Relaxed surfaces of Cu2HgGeTe2S2 (Fmm2)

Miller indices refer to the conventional cell with roughly a = 8.4 Å, b = 8.4 Å, c = 11.3 Å. A slab's termination, or an adsorbate's site, needn't be the most stable one. Unless it was free, the lattice is the bulk crystal's, which may come from another functional.

A (113) slab (8 Cu, 4 Ge, 4 Hg, 8 S and 8 Te atoms), relaxed in r2SCAN+rVV10 with the first 14 atoms held:
32
Lattice="5.8385 0 0 2.9843 10.3799 0 0 0 26.0903" pbc="T T F"
Cu 2.919 8.986 10.706
S 1.557 0.242 10.844
Hg 5.795 2.37 11.184
Te 1.525 4.561 11.727
S 7.135 8.417 12.246
Cu 5.817 6.523 12.273
Ge 5.838 10.249 12.692
Te 4.227 1.934 13.398
Cu 2.876 4.06 13.84
S 4.498 5.696 13.978
Hg 2.898 7.824 14.318
Te 4.466 10.015 14.861
Cu 5.773 1.597 15.407
S 1.253 3.492 15.38
Te 0.797 0.759 7.161
S 1.577 4.809 7.819
Cu 6.129 2.999 8.188
Hg 6.715 7.182 8.373
Te 7.512 9.81 8.558
Cu 2.55 1.112 8.968
S 4.091 2.819 9.178
Ge 2.98 4.731 9.581
Te 4.36 6.905 10.108
Ge 5.741 5.258 15.854
Te 7.176 7.339 16.581
Cu 5.941 9.558 16.953
S 4.483 0.89 17.167
Hg 2.519 2.911 17.717
Cu 3.514 7.268 17.886
Ge 0.749 0.812 17.963
Te 4.454 4.913 18.136
S 4.406 9.17 18.607

A (315) slab (14 Cu, 7 Ge, 7 Hg, 14 S and 14 Te atoms), relaxed in r2SCAN+rVV10 with the first 22 atoms held:
56
Lattice="10.8004 0 0 2.8278 10.3871 0 0 0 25.4637" pbc="T T F"
Hg 3.179 4.069 10.664
Te 8.473 7.116 10.664
S 4.782 6.199 10.981
Cu 9.982 2.666 11.363
Ge 6.395 1.578 11.458
Te 11.441 4.765 11.454
S 7.797 3.383 11.561
Cu 2.361 0.147 12.209
Te 4.031 2.078 12.357
Hg 12.366 9.418 12.357
S 0.341 1.161 12.674
Cu 8.369 8.015 13.056
Te 9.827 10.114 13.147
Ge 4.781 6.927 13.151
S 6.184 8.733 13.254
Cu 11.548 5.497 13.902
Te 2.418 7.428 14.05
Hg 7.925 4.381 14.05
S 9.528 6.511 14.368
Cu 3.928 2.978 14.749
Ge 11.141 1.89 14.844
Te 5.386 5.077 14.84
Te 4.438 6.606 7.2
Ge 1.605 1.32 7.611
S 11.151 6.019 7.704
Cu 2.458 5.22 7.819
Hg 9.157 4.424 7.942
Te 6.377 4.586 7.867
S 3.04 3.071 8.243
Cu 5.152 2.473 8.487
Te 10.037 1.931 8.842
S 6.39 0.812 9.288
Cu 11.333 10.36 9.263
Cu 3.731 7.58 9.431
Hg 7.378 9.362 9.605
Te 4.778 9.964 9.682
Ge 10.933 6.729 9.815
S 12.373 8.485 9.859
Cu 6.766 5.084 10.369
S 1.719 3.686 14.912
Cu 7.064 0.344 15.665
Te 8.716 2.318 15.697
Hg 6.143 9.569 15.802
S 5.012 1.317 15.98
Cu 2.314 8.387 16.471
Ge 9.518 7.222 16.564
Te 0.922 0.19 16.686
S 10.901 8.972 16.667
Hg 1.884 5.056 17.236
Cu 5.468 5.964 17.294
Ge 4.35 2.924 17.483
Cu 8.266 3.941 17.548
Te 7.237 7.837 17.615
S 3.462 6.864 17.652
S 6.189 4.011 18.223
Te 10.159 5.382 18.304

A (021) slab (12 Cu, 6 Ge, 6 Hg, 12 S and 12 Te atoms), relaxed in r2SCAN+rVV10 with the first 20 atoms held:
48
Lattice="8.2261 0 0 -4.1131 11.8897 0 0 0 25.5654" pbc="T T F"
Cu -2.057 9.745 10.667
Cu 2.057 9.745 10.667
S 2.272 4.732 11.014
S 5.954 4.732 11.014
Ge 4.113 6.006 11.488
Hg 0 6.071 11.512
Te 0 1.707 11.952
Te 4.113 1.61 12.211
Cu 2.057 3.078 12.609
Cu 6.17 3.078 12.609
S -1.841 9.955 12.956
S 1.841 9.955 12.956
Ge 0 11.229 13.43
Hg 4.113 11.294 13.454
Te 4.113 6.929 13.894
Te 0 6.833 14.153
Cu -2.057 8.301 14.551
Cu 2.057 8.301 14.551
S 1.841 3.288 14.898
S 6.385 3.288 14.898
S -1.807 5.904 7.209
S 1.807 5.904 7.209
Ge 0 7.224 7.567
Te 4.113 3.137 7.661
Hg 4.113 6.772 7.882
Te 0 2.855 8.034
Cu 2.079 4.23 8.78
Cu 6.147 4.23 8.78
S -2.258 11.42 9.187
S 2.258 11.42 9.187
Hg 4.113 1.028 9.411
Ge 0 0.749 9.527
Te 0 8.375 9.928
Te 4.113 8.286 10.206
Ge 0 4.518 15.464
Hg 4.113 4.797 15.691
Cu 1.888 1.316 15.802
Cu 6.339 1.316 15.802
Te 4.113 0.163 15.958
Te 4.113 11.679 16.278
S -2.295 8.36 16.822
S 2.295 8.36 16.822
Hg 0 9.418 16.881
Cu 2.253 6.31 17.691
Cu 5.973 6.31 17.691
Ge 4.113 9.516 17.944
Te 0 5.063 17.984
Te 4.113 4.789 18.417
